Relaxed point defects in Sr9Mg4Sb9 (Pbam)

Each is one defect in a periodic cell, named by the atoms that it adds and removes. Nearby atoms may have rearranged, and its site needn't be the most stable one. Unless it was free, the lattice is the bulk crystal's, which may come from another functional.

One Sr vacancy (Mg16Sb36Sr35), relaxed in r2SCAN:
87
Lattice="0 0 -9.6134 0 -13.1176 0 -23.4924 -13.1176 0" pbc="T T T"
Sr -20.3 -24.331 -9.6
Sr -17.329 -21.163 -9.576
Sr -5.642 -11.649 -9.596
Sb -0.071 -10.512 -9.611
Sr -8.636 -8.45 -9.599
Sb -4.597 -8.363 -9.609
Sr -2.183 -6.013 -9.612
Sr -6.094 -5.115 -9.609
Sr -13.87 -13.495 -9.523
Sr -23.481 -26.217 -7.21
Mg -22.491 -22.417 -7.21
Sb -19.628 -22.047 -7.21
Sb -15.306 -19.899 -7.21
Sb -23.47 -19.65 -7.21
Mg -17.405 -17.921 -7.21
Sr -20.993 -16.58 -7.21
Sr -9.27 -16.195 -7.21
Mg -12.75 -16.001 -7.21
Sb -15.577 -15.477 -7.21
Mg -5.638 -14.833 -7.21
Sb -19.92 -13.445 -7.21
Sb -11.492 -13.409 -7.21
Sb -3.555 -12.769 -7.21
Mg -17.761 -11.369 -7.21
Sb -7.962 -10.709 -7.21
Mg -11.161 -10.514 -7.21
Sr -2.494 -9.624 -7.21
Mg -6.13 -8.303 -7.21
Sr -11.863 -6.714 -7.21
Sb -8.191 -6.225 -7.21
Sb -3.838 -4.157 -7.21
Mg -0.988 -3.776 -7.21
Sr -13.87 -13.495 -4.897
Sr -20.3 -24.331 -4.82
Sr -17.329 -21.163 -4.844
Sr -21.272 -20.196 -4.805
Sb -18.887 -17.83 -4.805
Sr -14.926 -17.743 -4.777
Sb -11.66 -17.177 -4.793
Sb -23.409 -15.686 -4.807
Sb -7.12 -14.938 -4.803
Sr -17.83 -14.536 -4.79
Sr -9.489 -12.555 -4.799
Sr -5.642 -11.649 -4.824
Sb -16.428 -11.338 -4.754
Sb -0.071 -10.512 -4.809
Sb -11.857 -9.227 -4.752
Sr -8.636 -8.45 -4.821
Sb -4.597 -8.363 -4.811
Sr -2.183 -6.013 -4.808
Sr -6.094 -5.115 -4.811
Sr -3.163 -1.873 -4.806
Mg -22.489 -22.423 -2.403
Sb -19.635 -22.046 -2.403
Sb -15.326 -19.991 -2.403
Sb -23.473 -19.649 -2.403
Mg -17.401 -17.937 -2.403
Sr -21.013 -16.612 -2.403
Sr -9.26 -16.203 -2.403
Mg -12.746 -15.892 -2.403
Sb -15.57 -15.451 -2.403
Mg -5.634 -14.828 -2.403
Sb -19.994 -13.468 -2.403
Sb -11.686 -13.183 -2.403
Sr -0.006 -13.098 -2.403
Sb -3.564 -12.762 -2.403
Mg -17.913 -11.424 -2.403
Sb -7.865 -10.716 -2.403
Mg -10.751 -10.372 -2.403
Sr -14.3 -10.037 -2.403
Sr -2.497 -9.623 -2.403
Mg -6.112 -8.281 -2.403
Sr -11.77 -6.623 -2.403
Sb -8.18 -6.229 -2.403
Sb -3.841 -4.16 -2.403
Mg -0.994 -3.775 -2.403
Sb -16.428 -11.338 -0.053
Sb -11.857 -9.227 -0.055
Sr -21.272 -20.196 -0.002
Sb -18.887 -17.83 -0.002
Sr -14.926 -17.743 -0.03
Sb -11.66 -17.177 -0.014
Sb -23.409 -15.686 0.001
Sb -7.12 -14.938 -0.004
Sr -17.83 -14.536 -0.017
Sr -9.489 -12.555 -0.007
Sr -3.163 -1.873 -0.001

One Mg vacancy (Mg15Sb36Sr36), relaxed in r2SCAN:
87
Lattice="0 0 -9.6134 0 -13.1176 0 -23.4924 -13.1176 0" pbc="T T T"
Sb -18.917 -17.837 -9.601
Sr -14.824 -17.847 -9.601
Sb -11.634 -17.075 -9.604
Sb -23.354 -15.612 -9.564
Sr -9.542 -12.621 -9.611
Sb -0.085 -10.551 -9.594
Sb -11.849 -9.129 -9.612
Sr -8.606 -8.459 -9.61
Sr -2.18 -6.078 -9.607
Mg -22.591 -22.426 -7.21
Sb -19.63 -22.142 -7.21
Sb -15.335 -20.041 -7.21
Sb -23.341 -19.628 -7.21
Mg -17.352 -17.937 -7.21
Sr -21.146 -16.941 -7.21
Sr -9.197 -16.252 -7.21
Mg -12.694 -15.855 -7.21
Sb -15.623 -15.494 -7.21
Mg -5.651 -14.897 -7.21
Sb -11.774 -13.086 -7.21
Sr -0.38 -13.091 -7.21
Sb -3.646 -12.813 -7.21
Sb -17.908 -11.461 -7.21
Sb -7.916 -10.751 -7.21
Mg -10.751 -10.357 -7.21
Sr -14.229 -10.023 -7.21
Sr -2.621 -9.699 -7.21
Mg -6.13 -8.319 -7.21
Sr -11.704 -6.56 -7.21
Sb -8.166 -6.249 -7.21
Sb -3.812 -4.224 -7.21
Mg -1.028 -3.749 -7.21
Sb -23.354 -15.612 -4.857
Sr -17.347 -21.098 -4.786
Sb -18.917 -17.837 -4.82
Sr -14.824 -17.847 -4.82
Sb -11.634 -17.075 -4.817
Sb -7.13 -14.98 -4.802
Sr -13.877 -13.693 -4.805
Sr -9.542 -12.621 -4.81
Sr -5.677 -11.706 -4.791
Sb -0.085 -10.551 -4.827
Sb -11.849 -9.129 -4.809
Sr -8.606 -8.459 -4.811
Sb -4.595 -8.41 -4.806
Sr -2.18 -6.078 -4.814
Sr -6.083 -5.159 -4.802
Sr -3.181 -1.918 -4.798
Sr -20.403 -24.356 -4.747
Sr -21.27 -20.244 -4.73
Sr -17.705 -14.662 -4.677
Sb -16.346 -11.34 -4.738
Mg -22.579 -22.423 -2.404
Sb -19.67 -22.12 -2.404
Sb -15.323 -20.016 -2.404
Sb -23.45 -19.637 -2.404
Mg -17.357 -17.959 -2.404
Sr -21.007 -16.611 -2.404
Sr -9.183 -16.25 -2.404
Mg -12.654 -15.87 -2.404
Sb -15.526 -15.558 -2.404
Mg -5.624 -14.879 -2.404
Sb -19.922 -13.491 -2.404
Sb -11.77 -13.081 -2.404
Sr -0.079 -13.127 -2.404
Sb -3.562 -12.816 -2.404
Mg -17.952 -11.39 -2.404
Sb -7.911 -10.748 -2.404
Mg -10.73 -10.355 -2.404
Sr -14.136 -9.941 -2.404
Sr -2.585 -9.703 -2.404
Mg -6.127 -8.319 -2.404
Sr -11.687 -6.543 -2.404
Sb -8.169 -6.251 -2.404
Sb -3.784 -4.205 -2.404
Mg -0.963 -3.765 -2.404
Sr -20.403 -24.356 -0.061
Sr -21.27 -20.244 -0.077
Sr -17.705 -14.662 -0.13
Sb -16.346 -11.34 -0.069
Sr -17.347 -21.098 -0.021
Sb -7.13 -14.98 -0.005
Sr -13.877 -13.693 -0.003
Sr -5.677 -11.706 -0.017
Sb -4.595 -8.41 -0.001
Sr -6.083 -5.159 -0.005
Sr -3.181 -1.918 -0.009

One Sb vacancy (Mg16Sb35Sr36), relaxed in r2SCAN:
87
Lattice="0 0 -9.6134 0 -13.1176 0 -23.4924 -13.1176 0" pbc="T T T"
Sr -20.414 -24.433 -9.593
Sr -21.338 -20.235 -9.607
Sb -18.839 -17.939 -9.604
Sb -11.674 -17.094 -9.603
Sr -9.544 -12.594 -9.612
Sb -16.311 -11.278 -9.601
Sb -0.112 -10.529 -9.601
Sb -11.875 -9.035 -9.559
Mg -22.526 -22.426 -7.21
Sb -19.61 -22.09 -7.21
Sb -23.479 -19.655 -7.21
Mg -17.64 -17.379 -7.21
Sr -21.11 -16.594 -7.21
Sr -9.148 -16.204 -7.21
Mg -12.641 -15.849 -7.21
Sb -15.505 -15.613 -7.21
Mg -5.619 -14.847 -7.21
Sb -19.877 -13.527 -7.21
Sr -0.045 -13.117 -7.21
Sb -11.813 -13.047 -7.21
Sb -3.569 -12.787 -7.21
Mg -17.877 -11.394 -7.21
Sb -7.9 -10.732 -7.21
Sr -14.063 -10.398 -7.21
Mg -10.694 -10.294 -7.21
Sr -2.528 -9.658 -7.21
Mg -6.085 -8.302 -7.21
Sr -11.374 -6.496 -7.21
Sb -8.099 -6.214 -7.21
Sb -3.844 -4.172 -7.21
Mg -1.025 -3.791 -7.21
Sb -11.875 -9.035 -4.861
Sr -20.414 -24.433 -4.827
Sr -21.338 -20.235 -4.813
Sb -18.839 -17.939 -4.816
Sb -11.674 -17.094 -4.817
Sb -23.397 -15.699 -4.803
Sb -7.144 -14.937 -4.805
Sr -17.859 -14.523 -4.767
Sr -13.929 -13.672 -4.765
Sr -9.544 -12.594 -4.808
Sr -5.651 -11.681 -4.802
Sb -16.311 -11.278 -4.819
Sb -0.112 -10.529 -4.819
Sr -8.562 -8.439 -4.8
Sb -4.605 -8.388 -4.801
Sr -2.198 -6.037 -4.804
Sr -6.072 -5.115 -4.788
Sr -3.144 -1.883 -4.806
Sr -14.894 -17.729 -4.707
Sr -17.56 -21.239 -4.64
Mg -22.58 -22.441 -2.403
Sb -19.73 -22.148 -2.403
Sb -15.345 -20.026 -2.403
Sb -23.47 -19.655 -2.403
Mg -17.376 -17.909 -2.403
Sr -21.02 -16.599 -2.403
Sr -9.182 -16.224 -2.403
Mg -12.665 -15.836 -2.403
Sb -15.566 -15.502 -2.403
Mg -5.621 -14.849 -2.403
Sb -19.92 -13.486 -2.403
Sb -11.763 -13.062 -2.403
Sr -0.037 -13.118 -2.403
Sb -3.568 -12.787 -2.403
Mg -17.877 -11.424 -2.403
Sb -7.947 -10.718 -2.403
Mg -10.782 -10.3 -2.403
Sr -14.233 -10.028 -2.403
Sr -2.544 -9.663 -2.403
Mg -6.112 -8.282 -2.403
Sr -11.695 -6.537 -2.403
Sb -8.182 -6.224 -2.403
Sb -3.833 -4.167 -2.403
Mg -0.998 -3.795 -2.403
Sr -17.56 -21.239 -0.167
Sr -14.894 -17.729 -0.1
Sb -23.397 -15.699 -0.004
Sb -7.144 -14.937 -0.002
Sr -17.859 -14.523 -0.04
Sr -13.929 -13.672 -0.042
Sr -5.651 -11.681 -0.005
Sr -8.562 -8.439 -0.007
Sb -4.605 -8.388 -0.006
Sr -2.198 -6.037 -0.003
Sr -6.072 -5.115 -0.019
Sr -3.144 -1.883 0
